Relaxed structures: P63/mmc Mg(0001) on Cmcm CaPtO3(010)

8 cells of Mg(0001) on 3 of CaPtO3(010), with [11-20] along [100]; the film is strained by +1.4% and +0.0% in the plane and −0.2% along its normal. The learned potential PET-MAD placed the film on the substrate, for up to three pairs of terminations. DFT then relaxed up to 6 Å on each side of the interface, with the rest of the substrate held and the rest of the film rigid, and the same atoms of each slab alone.

The interface (Ca30Mg40O90Pt30), relaxed in r2SCAN+rVV10:
190
Lattice="3.142 0 0 0 22.0707 0 0 0 50.4" pbc="T T F"
O 0.002 3.959 6.512
O 0.002 11.316 6.512
O 0.002 18.673 6.512
Pt 1.571 3.803 7.662
Pt 1.571 11.16 7.662
Pt 1.571 18.517 7.662
O 1.573 5.507 8.614
O 1.573 12.864 8.614
O 1.573 20.221 8.614
O 0.001 3.208 8.937
O 0.001 10.565 8.937
O 0.001 17.922 8.937
Ca 0.002 5.407 10.145
Ca 0.002 12.764 10.145
Ca 0.002 20.121 10.145
Ca 1.569 2.01 10.177
Ca 1.569 9.367 10.177
Ca 1.569 16.724 10.177
O 1.572 7.066 11.258
O 1.572 14.423 11.258
O 1.572 21.78 11.258
O 1.573 4.036 11.369
O 1.573 11.393 11.369
O 1.573 18.75 11.369
O 3.139 1.845 11.776
O 3.139 9.202 11.776
O 3.139 16.559 11.776
Pt 0 0.005 12.571
Pt 0.001 3.682 12.617
Pt 0 7.362 12.571
Pt 0.001 11.039 12.617
Pt 0 14.719 12.571
Pt 0.001 18.396 12.617
O 0 5.518 13.405
O 0 12.875 13.405
O 0 20.232 13.405
O 1.571 0.348 13.858
O 1.571 3.331 13.858
O 1.571 7.704 13.858
O 1.571 10.688 13.858
O 1.571 15.061 13.858
O 1.571 18.045 13.858
Ca 0 1.839 15.037
Ca 0 9.196 15.037
Ca 0 16.553 15.037
Ca 1.571 5.518 15.061
Ca 1.571 12.875 15.061
Ca 1.571 20.232 15.061
O 0 4.026 16.241
O 0 7.009 16.241
O 0 11.383 16.241
O 0 14.366 16.241
O 0 18.74 16.241
O 0 21.723 16.241
O 1.571 1.839 16.694
O 1.571 9.196 16.694
O 1.571 16.553 16.694
Pt 1.571 0 17.511
Pt 1.571 3.679 17.511
Pt 1.571 7.357 17.511
Pt 1.571 11.035 17.511
Pt 1.571 14.714 17.511
Pt 1.571 18.392 17.511
O 1.571 5.518 18.329
O 1.571 12.875 18.329
O 1.571 20.232 18.329
O 0 0.348 18.782
O 0 3.331 18.782
O 0 7.704 18.782
O 0 10.688 18.782
O 0 15.061 18.782
O 0 18.045 18.782
Ca 1.571 1.839 19.962
Ca 0 5.518 19.985
Ca 1.571 9.196 19.962
Ca 0 12.875 19.985
Ca 1.571 16.553 19.962
Ca 0 20.232 19.985
O 1.571 4.026 21.165
O 1.571 7.009 21.165
O 1.571 11.383 21.165
O 1.571 14.366 21.165
O 1.571 18.74 21.165
O 1.571 21.723 21.165
O 0 1.839 21.618
O 0 9.196 21.618
O 0 16.553 21.618
Pt 0 0 22.436
Pt 0 3.679 22.436
Pt 0 7.357 22.436
Pt 0 11.035 22.436
Pt 0 14.714 22.436
Pt 0 18.392 22.436
O 0 5.518 23.254
O 0 12.875 23.254
O 0 20.232 23.254
O 1.571 0.348 23.707
O 1.571 3.331 23.707
O 1.571 7.704 23.707
O 1.571 10.688 23.707
O 1.571 15.061 23.707
O 1.571 18.045 23.707
Ca 0 1.839 24.886
Ca 1.571 5.518 24.91
Ca 0 9.196 24.886
Ca 1.571 12.875 24.91
Ca 0 16.553 24.886
Ca 1.571 20.232 24.91
O 0 4.026 26.09
O 0 7.009 26.09
O 0 11.383 26.09
O 0 14.366 26.09
O 0 18.74 26.09
O 0 21.723 26.09
O 1.571 1.839 26.543
O 1.571 9.196 26.543
O 1.571 16.553 26.543
Pt 1.57 3.687 27.327
Pt 1.574 11.043 27.321
Pt 1.573 14.709 27.344
Pt 1.564 0.009 27.381
Pt 1.57 7.344 27.389
Pt 1.558 18.37 27.387
O 1.584 12.872 28.148
O 1.564 5.507 28.229
O 1.538 20.226 28.179
O 3.141 3.313 28.547
O 0.005 10.667 28.564
O 0.003 15.059 28.624
O 3.131 0.348 28.726
O 3.142 7.701 28.716
O 3.107 17.978 28.836
Ca 1.579 9.294 29.608
Ca 1.535 16.438 29.723
Ca 3.105 20.132 29.73
Ca 1.545 1.962 29.767
Ca 0.019 12.792 29.824
Ca 3.13 5.399 29.927
O 1.601 11.28 30.905
O 1.662 14.46 30.923
O 3.096 3.287 31.084
O 1.497 20.77 31.47
O 1.551 5.624 31.801
Pt 3.065 0.005 31.891
Pt 1.573 7.704 32.139
Mg 0.035 10.823 32.098
O 1.5 1.284 32.171
Mg 1.526 3.418 32.217
Pt 0.103 14.773 32.192
O 0.586 18.006 32.425
O 1.599 9.62 32.994
Mg 3.126 5.801 33.184
Mg 2.152 17.143 33.198
Mg 0.877 19.776 33.18
O 1.685 15.168 33.522
Mg 1.669 13.062 33.751
Mg 0.027 8.825 34.018
Mg 1.575 0.846 34.107
Mg 1.672 4.084 35.633
Mg 1.731 15.252 35.797
Mg 1.96 20.649 36.049
Mg 0.142 6.858 36.227
Mg 0.265 17.939 36.152
Mg 0.119 12.433 36.25
Mg 0.101 1.45 36.434
Mg 1.672 9.687 36.408
Mg 1.723 2.337 38.767
Mg 0.152 5.095 38.767
Mg 1.723 7.854 38.767
Mg 0.152 10.613 38.767
Mg 1.723 13.372 38.767
Mg 0.152 16.131 38.767
Mg 1.723 18.89 38.767
Mg 0.152 21.648 38.767
Mg 0.152 1.403 41.356
Mg 1.723 4.162 41.356
Mg 0.152 6.921 41.356
Mg 1.723 9.68 41.356
Mg 0.152 12.438 41.356
Mg 1.723 15.197 41.356
Mg 0.152 17.956 41.356
Mg 1.723 20.715 41.356
Mg 1.722 2.337 43.964
Mg 0.151 5.095 43.964
Mg 1.722 7.854 43.964
Mg 0.151 10.613 43.964
Mg 1.722 13.372 43.964
Mg 0.151 16.131 43.964
Mg 1.722 18.89 43.964
Mg 0.151 21.648 43.964

The strained slab of P63/mmc Mg(0001) alone (Mg40), relaxed in r2SCAN+rVV10:
40
Lattice="3.142 0 0 0 22.0707 0 0 0 24" pbc="T T F"
Mg 1.7 2.324 6.81
Mg 0.129 5.082 6.808
Mg 1.698 7.841 6.806
Mg 0.126 10.597 6.81
Mg 1.698 13.356 6.811
Mg 0.127 16.116 6.807
Mg 1.698 18.875 6.809
Mg 0.129 21.636 6.808
Mg 0.126 1.386 9.417
Mg 1.698 4.145 9.416
Mg 0.127 6.903 9.415
Mg 1.698 9.663 9.418
Mg 0.126 12.421 9.415
Mg 1.697 15.18 9.416
Mg 0.131 17.938 9.415
Mg 1.701 20.698 9.414
Mg 1.7 2.325 11.997
Mg 0.129 5.084 11.997
Mg 1.7 7.843 11.997
Mg 0.129 10.601 11.997
Mg 1.7 13.36 11.997
Mg 0.129 16.119 11.997
Mg 1.7 18.878 11.997
Mg 0.129 21.637 11.997
Mg 0.129 1.391 14.585
Mg 1.7 4.15 14.585
Mg 0.129 6.909 14.585
Mg 1.7 9.668 14.585
Mg 0.129 12.427 14.585
Mg 1.7 15.185 14.585
Mg 0.129 17.944 14.585
Mg 1.7 20.703 14.585
Mg 1.699 2.325 17.194
Mg 0.128 5.084 17.194
Mg 1.699 7.843 17.194
Mg 0.128 10.601 17.194
Mg 1.699 13.36 17.194
Mg 0.128 16.119 17.194
Mg 1.699 18.878 17.194
Mg 0.128 21.637 17.194
